Relaxed structures from a DFT study of one Pd atom on free-standing monolayer 1H-WSe2 with two neighbouring Se vacancies in the upper face

They can include metastable forms and reference structures, such as a clean host or a free molecule. Learned potentials proposed many of the starting structures, and made any amorphous part.

A slab (PdSe52W27), relaxed in r2SCAN+rVV10:
80
Lattice="14.8463 8.5715 0 -14.8463 8.5715 0 0 0 17" pbc="T T F"
Pd -12.288 8.129 6.047
Se 0.682 15.638 7.203
Se -0.877 1.426 7.251
Se 2.434 1.563 7.399
Se -10.604 7.08 7.442
Se 12.369 7.159 7.449
Se -2.501 4.285 7.521
Se 0.815 4.301 7.5
Se 10.726 10.021 7.531
Se -0.813 12.839 7.525
Se 2.458 12.827 7.496
Se -5.774 4.284 7.589
Se 4.136 4.283 7.606
Se 7.428 4.292 7.634
Se 2.482 7.134 7.602
Se 5.784 7.133 7.635
Se 9.085 7.146 7.607
Se -7.402 7.153 7.594
Se -4.128 7.154 7.607
Se -0.833 7.165 7.578
Se -9.086 10.019 7.59
Se -5.776 10.014 7.632
Se -2.481 10.01 7.607
Se 0.82 9.987 7.585
Se 4.133 9.979 7.604
Se 7.437 9.983 7.609
Se 5.805 12.818 7.562
Se -4.115 12.868 7.601
W -12.545 8.029 8.936
W 14.125 8.166 8.929
W 0.653 2.287 9.029
W -2.349 2.323 9.093
W 0.841 13.945 9.073
W 4.053 2.34 9.224
W -7.429 5.238 9.248
W -4.117 5.222 9.244
W -0.832 5.209 9.186
W 2.451 5.199 9.237
W -9.099 8.105 9.22
W 10.811 8.128 9.198
W -0.809 10.973 9.245
W 2.461 10.965 9.23
W 9.104 10.954 9.25
W 4.099 13.796 9.157
W -2.403 13.876 9.189
W 5.767 5.225 9.295
W 9.102 5.253 9.281
W -5.775 8.095 9.282
W -2.471 8.099 9.268
W 0.822 8.086 9.256
W 4.12 8.085 9.283
W 7.449 8.095 9.287
W 5.782 10.948 9.263
W -7.445 10.953 9.286
W -4.109 10.976 9.282
Se -10.931 7.172 10.725
Se -12.682 9.793 10.711
Se 0.75 4.116 10.809
Se -2.413 4.176 10.836
Se 12.66 7.31 10.773
Se 10.883 10.012 10.846
Se -0.73 12.992 10.83
Se 2.414 12.968 10.817
Se 4.066 4.223 10.918
Se -5.766 4.283 10.915
Se -7.473 7.145 10.915
Se -4.112 7.12 10.931
Se -0.822 7.091 10.901
Se 2.451 7.098 10.923
Se 9.173 7.181 10.914
Se -9.155 9.977 10.913
Se -5.774 10.011 10.945
Se -2.448 10.023 10.931
Se 0.829 10.013 10.912
Se 4.106 10.022 10.922
Se 7.455 10.012 10.934
Se -4.035 12.925 10.91
Se 5.725 12.886 10.888
Se 5.78 7.141 10.953
Se -7.41 12.861 10.951

A slab (PdSe52W27), relaxed in r2SCAN+rVV10:
80
Lattice="14.8463 8.5715 0 -14.8463 8.5715 0 0 0 17" pbc="T T F"
Pd 0.937 0.546 5.86
Se -0.861 1.412 7.449
Se 0.79 15.695 7.449
Se 12.397 7.159 7.639
Se 2.445 1.413 7.665
Se -2.502 4.277 7.708
Se 0.831 4.258 7.701
Se -10.745 7.166 7.701
Se 10.728 10.022 7.72
Se 2.451 12.841 7.708
Se -0.805 12.854 7.72
Se -5.787 4.29 7.773
Se 4.126 4.261 7.806
Se 7.424 4.288 7.824
Se 2.479 7.123 7.789
Se 5.78 7.129 7.818
Se 9.09 7.149 7.789
Se -7.44 7.16 7.789
Se -4.14 7.155 7.788
Se -0.833 7.152 7.76
Se -9.094 10.018 7.806
Se -5.785 10.016 7.818
Se -2.481 10.011 7.789
Se 0.82 9.99 7.773
Se 4.125 9.983 7.788
Se 7.427 9.992 7.789
Se 5.776 12.849 7.76
Se -4.112 12.872 7.789
W 14.128 8.159 9.148
W -2.363 2.327 9.294
W 0.666 2.267 9.256
W -12.552 8.018 9.257
W 0.832 13.937 9.294
W -7.439 5.242 9.438
W -4.123 5.224 9.425
W -0.829 5.196 9.372
W 2.449 5.191 9.434
W -9.127 8.1 9.434
W -2.475 8.095 9.446
W 0.818 8.082 9.438
W 10.818 8.127 9.383
W -0.812 10.975 9.431
W 2.461 10.964 9.425
W 5.771 10.956 9.445
W 9.097 10.956 9.431
W 4.084 13.83 9.372
W -2.401 13.88 9.383
W 4.058 2.345 9.451
W 5.763 5.224 9.484
W 9.1 5.256 9.465
W -5.788 8.098 9.466
W 4.117 8.085 9.466
W 7.447 8.099 9.465
W -7.442 10.953 9.484
W -4.111 10.974 9.465
Se 2.183 1.263 10.981
Se 0.746 4.123 11.01
Se -2.423 4.184 11.024
Se -10.905 7.159 11.01
Se 12.649 7.305 10.977
Se 10.867 10.012 11.034
Se -0.744 12.98 11.034
Se 2.41 12.956 11.024
Se 4.071 4.239 11.125
Se -5.771 4.284 11.098
Se 7.438 4.297 11.14
Se -7.474 7.144 11.108
Se -4.118 7.122 11.109
Se -0.827 7.086 11.079
Se 2.448 7.102 11.108
Se 5.781 7.146 11.134
Se 9.17 7.186 11.095
Se -9.141 9.981 11.125
Se -5.769 10.008 11.134
Se -2.451 10.017 11.112
Se 0.823 10.007 11.098
Se 4.107 10.019 11.109
Se 7.447 10.015 11.112
Se -4.04 12.923 11.095
Se 5.722 12.887 11.079

A slab (PdSe52W27), relaxed in r2SCAN+rVV10:
80
Lattice="14.8463 8.5715 0 -14.8463 8.5715 0 0 0 17" pbc="T T F"
Se 0.83 15.688 6.664
Se -0.848 1.409 6.823
Se -2.488 4.29 6.927
Se 0.831 4.29 6.911
Se -10.735 7.163 6.917
Se -12.372 9.975 6.888
Se 10.716 10.013 6.929
Se 2.458 12.844 6.909
Se -0.806 12.854 6.918
Se -2.457 15.72 6.863
Se -5.778 4.288 6.984
Se 4.125 4.264 7.001
Se 7.424 4.286 7.015
Se 2.481 7.135 6.991
Se 5.779 7.132 7.012
Se 9.088 7.147 6.996
Se -7.432 7.155 6.991
Se -4.133 7.153 6.996
Se -0.83 7.152 6.977
Se -9.084 10.011 7
Se -5.781 10.009 7.015
Se -2.478 10.008 6.99
Se 0.823 9.993 6.973
Se 4.126 9.99 6.988
Se 7.426 9.992 6.993
Se 5.782 12.849 6.962
Se -4.119 12.862 6.984
W -0.692 16.612 8.404
W 0.774 2.328 8.503
W -2.442 2.356 8.548
W -12.533 8.011 8.482
W 0.835 13.95 8.489
W -7.437 5.242 8.644
W -4.115 5.229 8.639
W -0.825 5.207 8.603
W 2.456 5.21 8.638
W -9.112 8.099 8.638
W 0.825 8.093 8.645
W 10.801 8.123 8.605
W -10.777 10.909 8.643
W 9.091 10.949 8.642
W -0.808 10.975 8.631
W 2.46 10.968 8.626
W 5.771 10.958 8.648
W 4.091 13.824 8.578
W -2.418 13.857 8.588
W 5.766 5.225 8.677
W -5.784 8.096 8.669
W -2.474 8.101 8.654
W 4.121 8.092 8.665
W 7.439 8.096 8.666
W -7.438 10.953 8.678
W -4.111 10.969 8.664
W -5.751 13.817 8.662
Se 0.779 4.175 10.243
Se -10.88 7.15 10.222
Se -12.59 9.843 10.22
Se -0.741 12.978 10.229
Se 2.408 12.963 10.226
Se -2.244 15.825 10.213
Pd -0.773 1.235 10.331
Se -2.433 4.216 10.263
Se 4.082 4.242 10.316
Se -5.773 4.285 10.304
Se 7.435 4.293 10.336
Se -7.465 7.142 10.315
Se -4.118 7.13 10.319
Se -0.822 7.109 10.294
Se 2.46 7.117 10.313
Se 5.778 7.143 10.333
Se 9.149 7.17 10.299
Se -9.127 9.983 10.322
Se -5.769 10.008 10.332
Se -2.449 10.024 10.316
Se 0.827 10.015 10.303
Se 4.107 10.024 10.31
Se 7.437 10.011 10.316
Se 10.82 10.001 10.271
Se -4.053 12.908 10.298
Se 5.726 12.884 10.286

A slab (PdSe52W27), relaxed in r2SCAN+rVV10:
80
Lattice="14.8463 8.5715 0 -14.8463 8.5715 0 0 0 17" pbc="T T F"
Pd 13.945 8.052 5.994
Se -0.85 1.569 7.246
Se 0.933 15.623 7.245
Se 12.249 7.072 7.407
Se 2.47 1.426 7.521
Se -5.785 4.295 7.635
Se -2.505 4.3 7.564
Se 0.85 4.287 7.563
Se 9.054 7.143 7.638
Se -10.71 7.165 7.563
Se -0.828 7.16 7.624
Se 0.827 9.987 7.635
Se 10.719 10.031 7.55
Se -4.134 12.842 7.638
Se -0.8 12.84 7.55
Se 2.471 12.824 7.564
Se 5.786 12.847 7.624
Se 4.129 4.265 7.671
Se 7.416 4.282 7.686
Se 2.485 7.133 7.658
Se 5.772 7.127 7.686
Se -7.428 7.158 7.658
Se -4.137 7.16 7.657
Se -9.089 10.016 7.672
Se -5.788 10.008 7.686
Se -2.481 10.006 7.653
Se 4.132 9.982 7.657
Se 7.424 9.992 7.653
W 14.13 8.158 8.851
W -2.358 2.323 9.12
W 0.69 2.271 9.094
W -12.535 8.034 9.094
W 0.832 13.941 9.12
W -0.824 5.203 9.231
W 10.798 8.136 9.207
W 4.094 13.829 9.231
W -2.402 13.855 9.207
W 4.047 2.337 9.305
W -7.433 5.241 9.307
W -4.121 5.226 9.289
W 2.459 5.204 9.302
W 9.096 5.252 9.318
W -9.111 8.1 9.302
W -5.782 8.095 9.339
W -2.469 8.095 9.313
W 0.822 8.086 9.307
W 4.119 8.089 9.339
W 7.44 8.098 9.329
W -4.114 10.967 9.329
W -0.806 10.978 9.284
W 2.465 10.962 9.289
W 5.776 10.958 9.313
W 9.104 10.956 9.284
W 5.764 5.222 9.352
W -7.443 10.953 9.352
Se 12.695 7.33 10.717
Se 2.172 1.255 10.839
Se 0.754 4.119 10.861
Se -2.414 4.17 10.871
Se -0.823 7.085 10.947
Se -10.903 7.165 10.861
Se 9.181 7.188 10.942
Se 10.884 10.002 10.871
Se -4.031 12.929 10.942
Se 5.724 12.889 10.947
Se -0.743 12.997 10.871
Se 2.403 12.968 10.871
Se 4.07 4.232 10.988
Se -5.762 4.277 10.962
Se 7.444 4.298 11.006
Se -7.466 7.141 10.982
Se -4.109 7.12 10.98
Se 2.45 7.108 10.981
Se 5.783 7.144 11.004
Se -9.146 9.981 10.988
Se -5.768 10.009 11.004
Se -2.443 10.023 10.973
Se 0.822 10.015 10.962
Se 4.111 10.025 10.98
Se 7.458 10.017 10.973

A slab (PdSe52W27), relaxed in r2SCAN+rVV10:
80
Lattice="14.8463 8.5715 0 -14.8463 8.5715 0 0 0 17" pbc="T T F"
Se -0.88 2.092 6.326
Se 0.896 4.535 6.919
Se 2.397 1.402 7.008
Se -2.576 4.519 6.96
Se 2.606 12.724 6.95
Se 0.824 15.518 6.953
Se -5.785 4.297 7.115
Se 4.129 4.27 7.133
Se -10.748 7.14 7.072
Se -4.184 7.23 7.142
Se 2.518 7.206 7.115
Se -0.85 7.3 7.059
Se 0.827 10.017 7.124
Se 4.202 9.955 7.121
Se 7.474 9.976 7.149
Se 10.767 9.968 7.071
Se -0.9 12.773 7.104
Se 5.815 12.841 7.124
Se 5.811 7.115 7.174
Se 9.107 7.12 7.192
Se -7.457 7.162 7.161
Se -9.128 9.999 7.167
Se -5.824 10.022 7.202
Se -2.509 10.039 7.179
Se -7.427 12.849 7.214
Se -4.151 12.848 7.188
Se -2.394 15.696 7.309
Pd 14.245 8.848 7.895
W -2.26 2.56 8.428
W 0.584 2.595 8.403
W -0.829 5.348 8.623
W -12.548 7.964 8.65
W 0.951 13.607 8.617
W 2.469 5.278 8.744
W 4.094 13.789 8.725
W 3.989 2.348 8.761
W -7.417 5.24 8.803
W 5.743 5.218 8.843
W -4.153 5.294 8.761
W -9.155 8.081 8.802
W -5.82 8.11 8.846
W -2.496 8.13 8.807
W 0.83 8.123 8.772
W 4.157 8.093 8.816
W 7.456 8.085 8.838
W 10.758 8.105 8.841
W 2.534 10.913 8.758
W 5.813 10.938 8.8
W -0.809 10.961 8.818
W 9.15 10.968 8.766
W -7.488 10.939 8.865
W -4.157 10.96 8.868
W -2.52 13.737 8.896
W -5.762 13.802 8.882
W -0.381 15.578 9.363
Se 2.025 1.368 10.206
Se -2.377 4.263 10.28
Se 0.717 4.256 10.279
Se 11.025 10.105 10.298
Se -10.925 7.132 10.386
Se -0.822 7.136 10.411
Se 2.463 7.139 10.448
Se 2.507 12.826 10.409
Se 5.752 12.87 10.434
Se 4.022 4.234 10.452
Se -5.739 4.281 10.453
Se 7.38 4.277 10.524
Se -7.497 7.134 10.483
Se -4.133 7.146 10.479
Se 5.781 7.133 10.5
Se 9.103 7.173 10.518
Se -9.23 9.977 10.472
Se -5.83 9.99 10.529
Se -2.459 10.01 10.501
Se 0.867 10 10.454
Se 4.165 9.994 10.47
Se 7.507 10.024 10.464
Se -0.707 12.952 10.492
Se -4.15 12.818 10.572
Se -2.514 15.669 10.674

A slab (PdSe52W27), relaxed in r2SCAN+rVV10:
80
Lattice="14.8463 8.5715 0 -14.8463 8.5715 0 0 0 17" pbc="T T F"
Pd 10.74 8.121 6.099
Se -0.798 1.43 7.203
Se 0.885 15.697 7.229
Se -2.283 15.673 7.318
Se -12.34 9.997 7.441
Se 10.785 10.164 7.405
Se -5.745 4.326 7.526
Se -2.433 4.317 7.461
Se 0.885 4.279 7.47
Se 9.019 7.092 7.491
Se -10.679 7.171 7.474
Se -0.779 7.172 7.531
Se 0.873 9.999 7.545
Se 7.464 10.006 7.531
Se -0.734 12.85 7.474
Se -4.067 12.868 7.53
Se 2.511 12.851 7.476
Se 5.826 12.864 7.527
Se 4.166 4.266 7.574
Se 2.521 7.137 7.561
Se 5.797 7.133 7.576
Se -7.389 7.174 7.56
Se -4.087 7.172 7.555
Se -9.053 10.02 7.576
Se -5.741 10.019 7.585
Se -2.427 10.018 7.556
Se 4.167 9.995 7.557
Se -7.396 12.845 7.578
W -0.657 16.744 8.881
W -2.287 2.341 9.018
W 0.722 2.272 9.011
W -12.484 8.034 9.024
W 10.867 8.139 9.033
W -0.775 5.216 9.14
W 4.138 13.839 9.144
W -2.35 13.871 9.119
W 0.891 13.955 9.052
W -4.069 5.234 9.183
W 2.499 5.206 9.205
W 5.806 5.229 9.246
W -7.389 5.257 9.206
W -9.072 8.108 9.209
W -5.736 8.106 9.236
W -2.423 8.107 9.216
W 0.868 8.096 9.214
W 4.158 8.096 9.236
W 7.47 8.115 9.207
W -10.756 10.916 9.215
W -4.063 10.983 9.222
W -0.758 10.987 9.198
W 2.509 10.978 9.197
W 5.822 10.967 9.205
W 9.132 10.978 9.166
W -5.708 13.813 9.204
W -7.401 10.958 9.252
Se 12.66 7.323 10.665
Se 10.922 9.994 10.715
Se 0.796 4.128 10.772
Se -2.368 4.177 10.777
Se -10.848 7.169 10.784
Se 9.244 7.21 10.777
Se -12.626 9.84 10.758
Se -3.992 12.938 10.841
Se 5.777 12.892 10.848
Se -0.697 13.005 10.789
Se 2.459 12.974 10.795
Se 4.118 4.245 10.89
Se -5.715 4.286 10.854
Se -4.065 7.126 10.876
Se -0.779 7.099 10.854
Se 2.497 7.113 10.885
Se -7.418 7.153 10.883
Se 5.832 7.155 10.895
Se -9.099 9.991 10.894
Se -5.718 10.021 10.899
Se -2.404 10.033 10.877
Se 0.872 10.023 10.872
Se 4.161 10.034 10.877
Se 7.505 10.024 10.861
Se -7.358 12.879 10.901

A slab (PdSe52W27), relaxed in r2SCAN+rVV10:
80
Lattice="14.8463 8.5715 0 -14.8463 8.5715 0 0 0 17" pbc="T T F"
Se -0.783 1.626 6.598
Se -2.465 4.554 6.711
Se -2.588 15.583 6.846
Se 2.461 1.445 6.931
Se 0.902 4.35 6.886
Se 8.96 7.036 6.929
Se -10.642 7.098 6.903
Se -0.766 7.252 6.932
Se 10.834 9.918 6.933
Se -0.796 12.8 6.926
Se -5.732 4.243 6.961
Se 4.148 4.247 7.023
Se -7.395 7.116 6.997
Se 2.531 7.141 7.006
Se -4.132 7.213 6.963
Se -9.089 9.975 7.023
Se -5.795 9.991 7.013
Se -2.46 10.018 6.984
Se 0.895 10.012 6.994
Se 4.19 9.971 7.023
Se 7.495 9.956 7.016
Se -7.452 12.802 7.041
Se -4.162 12.8 6.986
Se 2.529 12.817 6.952
Se 5.826 12.81 7.009
Se 5.777 7.105 7.051
Se 0.678 15.761 7.213
W -2.296 2.75 8.346
W 12.992 8.839 8.392
W 0.686 2.441 8.475
W -0.788 5.302 8.527
W -12.279 8.053 8.521
W -4.076 5.269 8.575
W 10.594 7.853 8.595
W -2.446 8.111 8.627
W 0.873 8.111 8.649
W 9.207 10.905 8.616
W -0.78 10.951 8.641
W -2.437 13.701 8.599
W 0.868 13.741 8.573
W 4.145 13.806 8.637
W -7.359 5.204 8.651
W 2.484 5.215 8.655
W 5.765 5.195 8.714
W -9.067 8.046 8.659
W 7.46 8.049 8.694
W -5.768 8.092 8.668
W 4.146 8.081 8.703
W -10.77 10.906 8.668
W -7.442 10.905 8.7
W -4.127 10.93 8.667
W 5.845 10.91 8.683
W 2.544 10.955 8.672
W -5.79 13.772 8.684
Pd 0.163 16.416 9.526
Se 11.155 9.925 10.076
Se 2.221 1.327 10.23
Se 0.745 4.224 10.238
Se -2.38 4.337 10.233
Se -5.66 4.238 10.277
Se -10.764 7.122 10.299
Se -7.404 7.102 10.328
Se -4.087 7.132 10.291
Se -0.79 7.145 10.273
Se 2.475 7.111 10.34
Se -9.125 9.941 10.343
Se -2.436 9.995 10.309
Se 0.871 10.007 10.32
Se 7.564 9.987 10.324
Se -4.086 12.833 10.319
Se 5.815 12.846 10.308
Se -0.754 12.877 10.291
Se 2.491 12.904 10.312
Se -2.308 15.666 10.255
Se 4.083 4.222 10.352
Se 5.787 7.118 10.367
Se 9.069 7.076 10.402
Se -5.765 9.973 10.352
Se 4.177 9.998 10.358
Se -7.428 12.804 10.368

A slab (PdSe52W27), relaxed in r2SCAN+rVV10:
80
Lattice="14.8463 8.5715 0 -14.8463 8.5715 0 0 0 17" pbc="T T F"
Se 1.397 15.333 6.325
Se -10.447 7.08 6.921
Se -0.972 1.528 6.954
Se -2.5 4.464 6.956
Se -12.409 9.946 7.009
Se 2.649 12.651 6.961
Se -5.734 4.28 7.125
Se 0.832 4.265 7.075
Se -7.323 7.15 7.117
Se -4.1 7.234 7.124
Se -0.795 7.185 7.127
Se 4.192 9.904 7.143
Se -9.059 10.013 7.136
Se 0.852 9.984 7.117
Se 10.632 9.977 7.103
Se 5.92 12.757 7.06
Se -0.808 12.911 7.073
Se 4.119 4.239 7.17
Se 2.497 7.104 7.164
Se 5.791 7.088 7.204
Se 9.077 7.125 7.191
Se 7.462 9.95 7.18
Se -5.755 10.047 7.177
Se -2.446 10.056 7.152
Se -7.407 12.858 7.217
Se -4.103 12.899 7.194
Se 12.418 7.221 7.307
Pd -0.041 16.482 7.889
W -12.284 7.779 8.404
W 1.111 13.906 8.429
W -2.569 2.584 8.619
W 4.24 13.752 8.624
W 0.649 2.292 8.653
W -0.834 5.221 8.728
W -9.017 8.072 8.746
W -7.374 5.23 8.773
W 2.445 5.174 8.805
W -4.106 5.31 8.761
W 4.137 8.047 8.848
W -5.736 8.126 8.819
W -2.443 8.136 8.804
W 0.853 8.099 8.806
W -10.795 10.852 8.763
W -7.431 10.936 8.846
W 2.532 10.899 8.762
W 5.815 10.917 8.808
W -4.092 10.987 8.842
W -0.75 11.011 8.769
W 9.109 10.962 8.82
W -2.425 13.838 8.842
W 5.753 5.189 8.867
W 9.097 5.252 8.885
W 7.437 8.064 8.87
W 10.664 8.097 8.897
W 13.336 9.027 9.365
Se -12.625 9.639 10.209
Se -10.779 7.064 10.28
Se 2.527 12.953 10.281
Se -0.559 13.069 10.299
Se 0.738 4.115 10.389
Se -2.462 4.325 10.409
Se -7.409 7.136 10.45
Se -0.801 7.117 10.437
Se 5.792 12.863 10.412
Se 4.049 4.161 10.474
Se -5.731 4.323 10.455
Se 2.454 7.083 10.486
Se 5.761 7.1 10.531
Se -4.085 7.181 10.473
Se -9.144 9.938 10.454
Se -5.754 10.011 10.503
Se 0.861 10.032 10.455
Se 4.145 9.991 10.481
Se 7.461 10.009 10.503
Se -2.388 10.06 10.467
Se 10.876 10.057 10.495
Se -7.428 12.825 10.527
Se -4.057 12.871 10.521
Se 9.052 7.142 10.573
Se 12.341 7.137 10.675
